Relaxed structures: amorphous In54Sn24Zn14Si8 oxide

A learned potential made each cell by melting and quenching, and DFT then relaxed it at 0 K.

A cell of the glass, with its volume free (In20O59Si3Sn9Zn5), relaxed in r2SCAN+rVV10:
96
Lattice="10.6847 0 0 0 10.6847 0 0 0 10.6847" pbc="T T T"
O 4.236 2.892 0.13
O 5.137 5.51 0.422
O 0.486 7.54 0.485
O 6.464 8.976 0.5
O 6.318 1.331 0.597
O 7.938 3.675 0.686
O 2.53 5.176 0.876
O 1.392 10.252 1.08
O 8.673 10.661 1.21
O 10.23 5.174 1.337
O 8.578 7.2 1.363
Si 3.904 5.812 1.514
O 10.149 2.176 1.631
O 4.162 10.481 1.733
In 1.148 3.584 1.799
Sn 4.466 1.751 1.921
In 2.691 8.834 2.008
O 4.106 7.282 2.125
In 10.519 0.174 2.207
In 7.884 1.948 2.188
Zn 8.27 4.949 2.278
In 7.643 9.13 2.329
O 2.616 2.228 2.518
Sn 10.363 7.066 2.499
O 5.88 3.056 2.604
O 4.045 4.827 2.853
O 9.696 8.978 3.118
O 1.482 7.401 3.189
O 6.586 5.494 3.345
O 7.338 0.353 3.46
O 8.458 3.406 3.52
Si 5.496 4.348 3.524
O 0.918 4.457 3.674
O 9.225 6.106 3.85
Zn 2.642 0.771 4.01
O 4.564 1.176 4.03
O 6.645 8.356 3.969
O 0.69 0.401 4.111
O 3.053 9.374 4.11
Zn 4.8 8.513 4.321
In 2.726 4.489 4.606
In 9.84 4.149 4.784
In 7.507 6.702 4.903
Zn 10.156 9.617 4.865
Sn 6.16 0.608 5.044
O 4.819 4.05 4.99
In 2.091 7.799 5.21
O 2.299 2.609 5.4
O 4.197 7.056 5.489
Zn 0.528 1.276 5.851
O 6.874 2.323 5.886
O 0.244 8.226 5.977
O 5.096 9.74 6.113
O 2.15 5.788 6.169
O 10.032 2.701 6.306
O 6.794 5.308 6.329
O 7.457 10.562 6.397
O 9.737 5.396 6.458
O 8.113 7.791 6.649
O 9.941 10.601 6.59
Sn 5.693 3.653 6.823
Si 2.718 2.333 6.946
O 2.042 0.848 7.141
In 8.516 1.552 7.118
O 4.319 2.14 7.17
Sn 3.877 6.594 7.421
Sn 6.701 9.016 7.446
In 0.724 5.21 7.622
O 2.78 8.361 7.64
Sn 9.922 8.859 7.623
In 3.726 10.316 7.57
In 8.205 5.271 7.82
O 2.029 3.456 7.902
O 4.513 4.787 8.072
O 5.49 7.56 8.34
O 7.015 3.468 8.415
O 10.557 7.16 8.621
O 8.308 9.167 8.812
O 5.858 10.351 8.761
O 2.342 6.075 8.9
O 0.628 9.656 9.004
O 8.961 1.426 9.179
O 9.974 4.692 9.194
O 3.349 0.439 9.423
Sn 1.679 7.974 9.506
O 7.833 6.25 9.584
In 2.941 4.104 9.719
In 1.418 0.668 9.976
In 7.66 0.009 10.089
In 6.181 3.356 10.348
In 6.155 7.134 10.348
O 1.215 2.742 10.389
In 9.7 2.978 10.357
Sn 9.654 6.389 10.42
In 4.704 10.017 10.518
O 3.298 8.391 10.564

A cell of the glass, with its volume free (In20O59Si3Sn9Zn5), relaxed in r2SCAN+rVV10:
96
Lattice="10.7784 0 0 0 10.7784 0 0 0 10.7784" pbc="T T T"
In 5.201 3.417 0.056
In 8.078 5.869 0.075
In 10.637 1.791 0.302
O 3.235 2.928 0.645
In 8.346 9.501 0.552
O 3.978 10.771 0.594
O 6.511 1.95 0.813
O 2.695 5.772 0.784
In 0.958 7.051 0.802
O 8.897 0.766 1.117
O 4.855 6.971 1.23
O 0.623 3.493 1.417
O 1.26 0.723 1.505
O 6.517 9.713 1.47
O 8.41 4.314 1.599
O 2.154 8.609 1.643
O 7.682 6.941 1.809
O 5.299 4.198 2.071
O 9.786 9.066 2.115
O 10.493 6.224 2.176
In 5.125 0.258 2.339
Zn 2.314 2.407 2.392
Sn 3.855 5.686 2.448
In 5.964 8.071 2.574
Sn 10.093 4.283 2.763
In 6.952 5.051 2.983
In 0.182 10.735 3.034
Si 2.755 8.665 3.145
Sn 9.178 7.457 3.161
O 4.274 9.225 3.212
O 9.467 2.395 3.449
O 2.908 4.213 3.372
O 3.851 1.493 3.489
Zn 7.714 1.808 3.531
O 2.769 7.086 3.663
O 5.346 6.252 3.872
O 6.578 0.409 3.985
O 8.626 5.63 4.036
O 1.739 9.566 4.045
O 7.491 8.267 4.057
O 1.357 1.656 4.218
In 4.554 3.358 4.324
O 6.723 3.458 4.534
Zn 8.098 10.047 4.646
O 0.059 4.397 4.651
O 9.899 10.598 4.777
O 10.274 7.468 4.86
In 10.482 2.349 5.326
Sn 2.868 0.929 5.376
In 3.452 6.49 5.6
Zn 6.582 7.684 5.737
Sn 9.658 5.738 5.814
In 0.441 9.092 5.794
O 4.053 10.167 5.881
O 4.689 1.984 5.993
O 3.792 4.538 6.002
Si 7.25 3.228 6.137
O 7.509 1.668 6.345
In 5.986 0.249 6.369
O 8.695 3.961 6.371
O 7.433 9.473 6.419
O 1.404 10.773 6.487
O 4.903 7.52 6.651
O 2.138 7.857 6.655
O 7.939 6.671 6.794
O 2.482 2.256 7.112
O 6.189 3.971 7.143
O 10.432 2.081 7.327
O 0.169 5.476 7.29
Sn 4.168 3.318 7.576
O 10.324 8.498 7.559
Sn 3.703 9.012 7.563
In 8.35 8.494 8
Zn 7.101 5.37 8.089
Sn 1.237 1.072 8.18
O 5.463 9.852 8.155
In 0.932 7.152 8.442
In 10.046 3.828 8.467
O 2.864 10.557 8.777
O 5.057 2.247 9.055
O 3.518 4.6 9.112
O 8.736 5.25 9.069
O 3.221 7.786 9.121
O 0.933 2.84 9.459
O 0.335 0.254 9.736
In 5.188 0.261 9.775
O 7.393 0.207 9.853
O 8.846 2.55 10.042
O 6.125 5.279 9.971
O 0.657 5.586 9.954
O 8.14 7.953 9.97
In 4.369 6.448 10.052
O 0.715 8.418 10.134
Sn 1.98 4.168 10.513
In 2.031 10.019 10.735
Si 7.866 1.481 10.777

A cell of the glass, with its volume free (In20O60Si3Sn9Zn6), relaxed in r2SCAN+rVV10:
98
Lattice="10.7613 0 0 0 10.7613 0 0 0 10.7613" pbc="T T T"
O 5.77 7.918 0.027
O 0.382 8.643 0.081
O 3.183 9.555 0.234
In 7.818 5.627 0.344
In 5.823 3.038 0.518
Zn 1.011 6.719 0.455
O 2.644 1.697 0.627
O 3.242 6.713 0.576
O 7.9 9.573 0.672
O 1.705 4.869 0.785
In 9.907 10.351 0.892
O 5.61 0.948 1.021
O 4.072 4.098 1.166
O 9.9 3.385 1.398
In 4.406 8.24 1.53
Zn 1.633 9.307 1.559
Si 3.364 5.451 1.718
O 8.674 0.976 1.844
O 7.138 4.047 1.768
O 10.429 6.359 1.972
O 7.567 6.731 2.135
Sn 6.939 10.659 2.12
Si 2.274 1.571 2.218
O 1.17 0.334 2.286
Sn 0.56 4.486 2.409
O 4.628 6.281 2.65
O 10.429 9.197 2.68
In 8.551 2.738 2.94
O 1.582 2.827 2.931
Sn 9.092 7.726 2.89
O 2.731 8.458 2.921
O 5.332 9.527 2.882
O 2.317 5.514 3.022
O 3.578 1.126 3.143
In 6.475 5.315 3.414
O 7.877 9.406 3.539
O 6.829 1.221 3.72
In 3.472 9.974 4.16
In 0.032 10.649 4.233
O 5.065 3.9 4.341
O 10.683 4.512 4.293
Zn 6.144 8.442 4.332
O 7.853 4.028 4.383
In 3.135 6.885 4.393
O 9.678 1.707 4.529
In 5.045 1.813 4.562
O 9.206 7.35 4.819
O 6.498 6.675 4.997
O 1.825 10.676 5.173
In 7.877 0.171 5.326
O 4.282 8.402 5.419
In 10.66 6.166 5.571
In 0.104 3.029 5.744
O 4.502 0.19 5.805
O 1.595 7.295 5.775
Si 4.508 4.194 5.85
O 3.709 5.563 5.93
O 6.769 9.326 6.129
O 9.694 10.26 6.069
O 3.672 2.828 6.166
In 7.64 3.398 6.31
O 6.755 1.57 6.502
In 7.745 7.412 6.479
In 2.739 1 6.736
O 9.391 4.251 6.778
O 5.812 4.304 6.872
O 1.034 4.79 6.92
O 0.831 1.647 7.133
Sn 4.973 9.289 7.219
In 2.438 6.305 7.468
O 9.559 6.812 7.471
Sn 10.237 0.275 7.915
O 8.981 1.824 8.074
O 6.303 7.703 8.121
O 0.718 9.429 8.214
O 3.599 7.904 8.308
O 3.485 10.58 8.281
Sn 10.42 4.901 8.421
Zn 7.119 1.2 8.497
Zn 5.182 3.929 8.603
O 8.826 9.554 8.639
O 3.448 5.002 8.857
O 6.012 10.339 8.911
Sn 10.189 8.063 9.016
O 0.778 6.498 9.179
Zn 2.351 9.203 9.226
O 0.534 3.37 9.437
O 4.445 2.469 9.573
In 4.731 6.582 9.588
O 8.966 4.544 9.725
Sn 7.198 8.809 9.695
O 6.076 5.009 10.025
O 10.399 0.783 10.052
O 7.455 2.237 10.139
O 8.585 7.315 10.052
Sn 9.466 2.595 10.22
In 2.548 3.481 10.208
In 4.242 0.472 10.262

A cell of the glass, with its volume free (In22O62Si3Sn9Zn5), relaxed in r2SCAN+rVV10:
101
Lattice="10.9648 0 0 0 10.9648 0 0 0 10.9648" pbc="T T T"
O 3.622 6.82 0.075
O 3.689 3.785 0.293
O 3.04 0.61 0.379
O 1.844 8.831 0.764
O 10.934 0.115 0.917
O 6.767 4.201 0.891
In 4.411 1.973 1.049
In 4.823 5.366 1.049
Sn 6.738 10.756 1.203
Si 9.767 1.309 1.288
O 4.918 9.642 1.299
O 0.98 6.1 1.376
In 1.479 3.503 1.748
Zn 10.06 6.598 1.713
O 9.877 8.519 1.846
O 8.552 0.442 1.958
O 5.986 1.327 2.196
O 10.466 2.416 2.246
O 6.087 6.434 2.353
In 0.719 9.656 2.451
O 2.93 2.226 2.594
O 6.961 9.416 2.707
In 7.357 4.846 2.82
O 9.279 5.39 2.899
In 5.303 8.236 2.884
O 3.699 5.234 2.95
In 1.978 6.385 3.314
O 5.689 3.669 3.394
O 1.101 4.539 3.459
O 3.338 8.089 3.508
In 8.684 9.389 3.681
O 10.328 10.497 3.846
In 10.192 3.704 3.881
O 2.023 10.589 3.949
In 6.613 1.831 4.139
Si 4.486 4.46 4.136
O 0.679 7.865 4.074
Sn 2.897 1.537 4.419
O 8.111 3.338 4.505
O 4.787 0.897 4.722
O 0.648 2.329 4.863
O 7.454 0.067 5.042
O 3.594 3.4 5.011
O 8.777 7.762 5.048
O 5.971 8.239 5.067
Sn 2.256 8.848 5.115
O 5.104 5.351 5.371
In 0.278 0.317 5.47
Zn 10.405 6.773 5.462
O 10.294 4.679 5.77
O 2.601 6.889 5.757
In 5.579 10.24 5.751
Zn 4.508 7.158 5.92
O 2.256 1.133 6.263
O 0.849 9.523 6.417
O 3.7 9.499 6.356
Sn 7.388 7.58 6.484
In 8.186 4 6.613
Zn 8.344 0.186 6.74
O 9.898 1.353 6.713
O 6.313 2.963 6.818
Sn 0.38 3.055 6.78
In 4.354 3.915 6.937
O 2.043 4.07 7.195
O 8.18 5.971 7.338
O 10.921 7.006 7.373
O 7.701 9.328 7.378
In 1.88 6.114 7.546
O 5.638 7.341 7.52
O 5.397 0.222 7.702
In 3.286 0.28 7.771
O 9.743 3.67 8.084
O 3.829 5.352 8.397
In 0.62 8.99 8.384
O 7.803 0.939 8.473
O 0.941 1.984 8.478
O 4.061 2.422 8.503
Sn 6.121 2.037 8.72
In 9.917 5.773 8.84
O 2.418 7.707 8.889
In 9.81 1.598 8.979
In 6.619 10.022 9.042
Sn 4.623 7.007 9.218
O 10.258 10.417 9.159
O 7.023 3.747 9.258
O 2.189 10.344 9.266
In 2.359 3.561 9.434
O 1.067 5.358 9.499
O 4.827 8.992 9.572
O 10.714 7.74 10.025
O 6.083 6.052 10.25
Zn 1.3 0.854 10.449
Si 7.235 4.859 10.42
O 5.823 0.889 10.459
O 8.714 5.528 10.488
Sn 1.586 6.992 10.686
O 7.64 9.597 10.771
O 9.215 1.914 10.88
O 1.144 2.754 10.899
In 9.7 9.427 10.907
Sn 3.468 9.719 10.899

A cell of the glass, with its volume free (In20O60Si3Sn9Zn6), relaxed in r2SCAN+rVV10:
98
Lattice="10.834 0 0 0 10.834 0 0 0 10.834" pbc="T T T"
O 10.55 7.886 0.095
Sn 7.323 0.43 0.329
O 10.481 2.656 0.434
O 1.176 5.2 0.411
O 8.417 4.532 0.511
O 5.494 4.636 0.495
In 2.127 1.448 0.601
In 8.635 7.649 0.741
Sn 4.052 9.576 0.98
In 5.58 6.71 1.056
Sn 10.28 4.532 1.167
O 8.778 9.82 1.196
O 2.184 8.801 1.368
O 5.855 10.4 1.374
O 0.558 0.326 1.532
Sn 3.78 3.971 1.526
In 1.02 7.111 1.498
In 6.918 3.45 1.717
O 7.891 1.509 2.051
O 3.851 5.835 2.074
O 9.806 6.255 2.083
O 3.277 0.322 2.233
O 2.211 2.891 2.322
O 7.208 7.472 2.277
In 9.947 1.589 2.362
O 4.594 8.232 2.429
O 4.948 2.757 2.634
O 10.259 3.571 2.932
O 0.054 8.629 3.114
In 1.649 9.985 3.112
O 1.532 6.134 3.332
O 6.996 4.751 3.372
Zn 8.277 6.128 3.405
In 9.017 9.386 3.426
Zn 6.581 0.918 3.533
Zn 6.077 8.804 3.469
Sn 3.475 1.788 3.763
In 3.5 6.929 3.816
O 9.865 0.432 4.073
In 1.018 4.136 4.129
O 7.278 10.044 4.165
O 1.937 0.665 4.509
O 7.561 2.349 4.629
O 2.339 8.532 4.644
O 4.953 0.755 4.683
O 9.048 7.423 4.681
O 2.791 3.404 4.816
In 0.47 7.353 4.808
O 5.008 8.098 5.074
In 6.861 4.189 5.466
Sn 8.969 1.429 5.603
O 0.619 5.449 5.705
O 4.045 5.834 5.679
O 10.621 2.725 5.788
Zn 3.528 9.412 5.884
O 8.813 4.863 5.998
O 6.697 6.293 6.026
O 5.216 3.149 6.169
Si 5.2 6.898 6.169
In 1.118 1.041 6.386
Sn 8.687 6.893 6.605
Sn 5.512 1.2 6.652
O 10.706 8.078 6.687
In 3.31 3.98 6.795
O 10.058 0.353 6.856
O 7.479 0.802 6.889
O 2.88 1.793 7.071
Sn 10.472 4.359 7.129
O 4.669 10.227 7.151
O 1.837 9.919 7.257
O 7.832 8.415 7.538
O 4.896 7.429 7.668
O 1.426 4.052 7.908
Si 0.836 8.708 7.879
In 8.671 10.284 8.123
O 6.678 4.264 8.175
O 9.563 5.933 8.228
In 3.295 0.339 8.493
O 5.052 1.558 8.584
O 1.784 7.666 8.632
O 9.721 3.167 8.736
O 3.788 4.945 8.748
O 10.564 9.468 8.829
Zn 3.454 6.889 8.895
In 6.231 8.324 8.967
In 8.076 4.979 9.367
O 0.924 1.323 9.535
In 5.295 3.404 9.459
Zn 2.061 4.443 9.645
O 7.145 10.052 9.573
Si 10.298 2.022 9.738
O 9.22 0.785 9.972
O 7.214 6.883 10.239
O 4.611 8.022 10.425
O 3.114 10.693 10.426
O 3.256 3.062 10.636
O 6.603 2.265 10.779
In 10.69 9.939 10.829

A cell of the glass, with its volume free (In20O59Si3Sn9Zn5), relaxed in r2SCAN+rVV10:
96
Lattice="10.7467 0 0 0 10.7467 0 0 0 10.7467" pbc="T T T"
O 4.52 0.654 0.142
In 3.348 2.417 0.134
O 6.418 5.017 0.08
In 0.343 3.82 0.214
O 1.956 10.045 0.275
In 4.302 6.041 0.417
O 2.859 7.671 0.391
O 9.09 3.555 0.48
O 10.432 5.82 0.539
O 10.38 0.976 0.59
O 8.454 7.857 0.924
O 4.133 4.037 1.069
O 6.918 2.053 1.232
Si 1.913 8.716 1.237
O 1.636 2.83 1.44
O 0.385 8.208 1.436
O 5.43 9.117 1.395
Sn 6.05 0.304 1.465
In 6.043 3.779 1.835
Zn 0.304 1.443 2.311
O 2.159 5.647 2.263
Sn 0.267 6.311 2.387
O 7.768 10.383 2.386
O 4.929 6.364 2.62
O 2.568 8.918 2.715
Sn 8.522 8.52 2.763
O 7.285 4.998 3.028
O 4.971 0.51 3.179
O 9.471 1.945 3.365
In 1.918 3.729 3.377
O 9.402 6.889 3.394
Si 6.274 6.159 3.596
In 5.173 9.193 3.561
O 5.064 3.259 3.721
O 10.703 4.629 3.66
O 6.847 7.686 3.686
O 9.865 9.738 3.673
O 1.487 1.713 3.852
In 3.129 6.836 3.873
Zn 0.984 9.184 3.925
Sn 8.465 0.454 4.222
O 1.111 7.227 4.218
In 8.766 3.739 4.312
O 3.141 4.835 4.733
O 6.798 10.13 4.779
O 7.428 2.107 5.025
Si 4.654 4.229 4.965
O 5.592 5.6 4.997
In 5.431 1.385 5.087
O 3.999 8.457 5.075
In 10.354 6.318 5.328
In 0.581 1.19 5.622
O 8.495 5.382 5.628
O 1.299 9.84 5.678
O 9.456 0.202 6.133
O 9.736 2.929 6.115
O 3.736 0.672 6.2
O 4.712 3.238 6.243
O 9.383 7.736 6.554
Zn 6.852 9.494 6.56
O 1.472 2.688 6.731
O 0.827 5.444 6.82
Sn 3.068 9.581 6.762
O 6.591 0.552 7.112
In 8.334 1.762 7.2
O 6.616 7.812 7.169
Sn 8.048 6.314 7.382
O 3.027 7.6 7.368
In 10.552 9.163 7.43
In 3.24 2.288 7.559
Sn 10.72 3.736 7.688
O 6.334 5.317 7.837
In 4.936 6.859 7.944
O 1.541 10.271 8.061
O 9.121 4.816 8.413
Sn 1.81 6.244 8.419
O 4.404 9.898 8.386
O 10.084 1.931 8.711
O 0.571 7.647 8.893
In 5.71 0.841 8.953
O 7.311 2.358 8.975
O 4.597 2.67 9.06
Zn 6.096 3.94 9.096
O 3.587 5.629 9.127
O 1.176 4.416 9.193
O 8.335 7.176 9.264
O 9.851 9.843 9.333
O 2.062 1.8 9.438
Sn 0.647 0.406 9.669
O 5.266 7.628 9.928
Zn 10.086 8.029 10.34
In 7.088 8.512 10.295
In 3.971 9.343 10.343
O 7.072 10.598 10.322
In 8.464 5.399 10.459
In 8.544 1.666 10.56
